Relaxed crystal structures

Si3N4 (P63/m), relaxed in PBE:
{"group": "P6_3/m", "cell": {"a": 7.664, "c": 2.927}, "sites": [["Si", "6h", 0.175, 0.7689, 0.25], ["N", "6h", 0.33, 0.0308, 0.25], ["N", "2c", "1/3", "2/3", 0.25]]}

Si3N4 (Fd-3m), relaxed in PBE:
{"group": "Fd-3m", "origin": 2, "cell": {"a": 7.789}, "sites": [["Si", "8a", 0.125, 0.125, 0.125], ["Si", "16d", 0.5, 0.5, 0.5], ["N", "32e", 0.2575, 0.2575, 0.2575]]}

Si3N4 (I-43d), relaxed in PBE:
{"group": "I-43d", "cell": {"a": 6.49}, "sites": [["Si", "12b", 0.875, 0, 0.25], ["N", "16c", 0.2813, 0.2813, 0.2813]]}

Si3N4 (R3c), relaxed in PBE:
{"group": "R3c", "cell": {"a": 7.879, "c": 8.226}, "sites": [["Si", "18b", 0.2466, 0.1819, 0], ["N", "18b", 0.3484, 0.0294, 0.0113], ["N", "6a", 0, 0, -0.0198]]}

SiO2 (P42/mnm), relaxed in PBE:
{"group": "P4_2/mnm", "cell": {"a": 4.236, "c": 2.69}, "sites": [["Si", "2a", 0, 0, 0], ["O", "4f", 0.307, 0.307, 0]]}

SiN (Cmc21), relaxed in PBE:
{"group": "Cmc2_1", "cell": {"a": 7.386, "b": 5.642, "c": 4.942}, "sites": [["Si", "8b", 0.1622, 0.143, 0], ["N", "8b", 0.2329, 0.1189, 0.6625]]}

SiN2 (Pa-3), relaxed in PBE:
{"group": "Pa-3", "cell": {"a": 4.471}, "sites": [["Si", "4a", 0, 0, 0], ["N", "8c", 0.405, 0.405, 0.405]]}

Si2ON2 (Pbca), relaxed in PBE:
{"group": "Pbca", "cell": {"a": 8.917, "b": 5.414, "c": 4.87}, "sites": [["Si", "8c", 0.1725, 0.9108, 0.9491], ["O", "4a", 0, 0, 0], ["N", "8c", 0.2077, 0.8742, 0.601]]}
